Relaxed structures: In(101) on Al2O3(0001) (corundum structure)

The metal film is strained to fit the substrate, and the learned potential PET-MAD placed it. DFT then relaxed the substrate's upper half and the film's two nearest planes, with the rest of the film rigid.

The strained film alone (36 In atoms), relaxed in r2SCAN+rVV10:
36
Lattice="9.5042 0 0 -4.7521 8.2309 0 0 0 29.3673" pbc="T T F"
In 2.287 1.165 15.038
In 8.611 1.14 15.136
In 5.482 1.166 15.146
In 3.809 3.865 15.136
In 7.015 3.924 15.138
In 5.423 6.627 15.11
In -0.912 6.691 15.091
In 0.646 3.912 15.197
In 2.251 6.621 15.171
In 3.811 2.058 17.945
In -2.538 7.568 17.888
In 0.654 2.087 17.966
In 6.984 2.104 17.986
In 2.242 4.823 17.995
In 5.397 4.829 17.978
In -0.945 4.855 17.983
In 0.636 7.579 17.962
In 3.819 7.585 17.971
In 0.692 2.126 21.036
In 3.86 2.126 21.036
In 7.028 2.126 21.036
In -0.892 4.87 21.036
In 2.276 4.87 21.036
In 5.444 4.87 21.036
In -2.476 7.614 21.036
In 0.692 7.614 21.036
In 3.86 7.614 21.036
In 0.538 0.208 23.736
In 3.706 0.208 23.736
In 6.874 0.208 23.736
In -1.046 2.952 23.736
In 2.122 2.952 23.736
In 5.29 2.952 23.736
In -2.63 5.696 23.736
In 0.538 5.696 23.736
In 3.706 5.696 23.736

The substrate's slab alone (32 Al and 48 O atoms), relaxed in r2SCAN+rVV10:
80
Lattice="9.5042 0 0 -4.7521 8.2309 0 0 0 29.3673" pbc="T T F"
Al -0.002 2.741 5.5
Al 4.75 2.741 5.5
Al -2.378 6.857 5.5
Al 2.374 6.857 5.5
O 1.569 0.101 5.658
O 6.321 0.101 5.658
O 3.876 1.307 5.658
O 8.628 1.307 5.658
O 1.678 2.702 5.659
O 6.43 2.702 5.659
O -0.807 4.216 5.658
O 3.945 4.216 5.658
O 1.5 5.422 5.658
O 6.252 5.422 5.658
O -0.698 6.817 5.659
O 4.054 6.817 5.659
Al 2.375 4.114 6.536
Al 7.127 4.114 6.536
Al -0.002 8.229 6.536
Al 4.75 8.229 6.536
Al 2.375 1.37 6.803
Al 7.127 1.37 6.803
Al -0.001 5.486 6.803
Al 4.751 5.486 6.803
O 0.735 1.281 7.804
O 5.487 1.281 7.804
O -1.635 2.836 7.804
O 3.117 2.836 7.804
O 0.897 4.111 7.804
O 5.649 4.111 7.804
O -1.641 5.396 7.804
O 3.111 5.396 7.804
O -4.011 6.952 7.804
O 0.742 6.952 7.804
O -1.479 8.226 7.804
O 3.273 8.226 7.804
Al 0 2.744 8.661
Al 4.752 2.744 8.661
Al -2.376 6.859 8.661
Al 2.376 6.859 8.661
Al 0 -0.001 9.115
Al 4.752 -0.001 9.115
Al -2.376 4.115 9.115
Al 2.376 4.115 9.115
O -0.735 1.46 9.988
O 4.017 1.46 9.988
O 1.478 2.749 9.988
O 6.23 2.749 9.988
O -0.745 4.021 9.988
O 4.007 4.021 9.988
O -3.111 5.575 9.988
O 1.641 5.575 9.988
O -0.898 6.864 9.988
O 3.854 6.864 9.988
O -3.121 8.136 9.988
O 1.631 8.136 9.988
Al 2.375 1.371 10.989
Al 7.127 1.371 10.989
Al -0.001 5.486 10.989
Al 4.751 5.486 10.989
Al -0.001 2.743 11.26
Al 4.751 2.743 11.26
Al -2.377 6.858 11.26
Al 2.375 6.858 11.26
O 3.071 0.039 12.133
O 7.823 0.039 12.133
O 0.874 1.434 12.133
O 5.626 1.434 12.133
O 3.18 2.639 12.133
O 7.932 2.639 12.133
O 0.695 4.155 12.133
O 5.447 4.155 12.133
O -1.502 5.549 12.133
O 3.25 5.549 12.133
O 0.804 6.754 12.133
O 5.556 6.754 12.133
Al 2.375 4.114 12.281
Al 7.127 4.114 12.281
Al -0.001 8.23 12.281
Al 4.751 8.23 12.281

The strained film alone (36 In atoms), relaxed in r2SCAN+rVV10:
36
Lattice="9.5042 0 0 -4.7521 8.2309 0 0 0 29.3673" pbc="T T F"
In 1.663 0.917 14.114
In 4.831 0.917 14.114
In 7.999 0.917 14.114
In 0.079 3.66 14.114
In 3.247 3.66 14.114
In 6.415 3.66 14.114
In -1.505 6.404 14.114
In 1.663 6.404 14.114
In 4.831 6.404 14.114
In 0.008 1.791 16.974
In 3.176 1.791 16.974
In 6.344 1.791 16.974
In -1.576 4.535 16.974
In 1.592 4.535 16.974
In 4.76 4.535 16.974
In -3.16 7.278 16.974
In 0.008 7.278 16.974
In 3.176 7.278 16.974
In 1.433 2.613 19.877
In 4.601 2.613 19.877
In 7.769 2.613 19.877
In -0.151 5.357 19.877
In 3.017 5.357 19.877
In 6.185 5.357 19.877
In -1.735 8.1 19.877
In 1.433 8.1 19.877
In 4.601 8.1 19.877
In 1.279 0.695 22.576
In 4.447 0.695 22.576
In 7.615 0.695 22.576
In -0.305 3.439 22.576
In 2.863 3.439 22.576
In 6.031 3.439 22.576
In -1.889 6.182 22.576
In 1.279 6.182 22.576
In 4.447 6.182 22.576
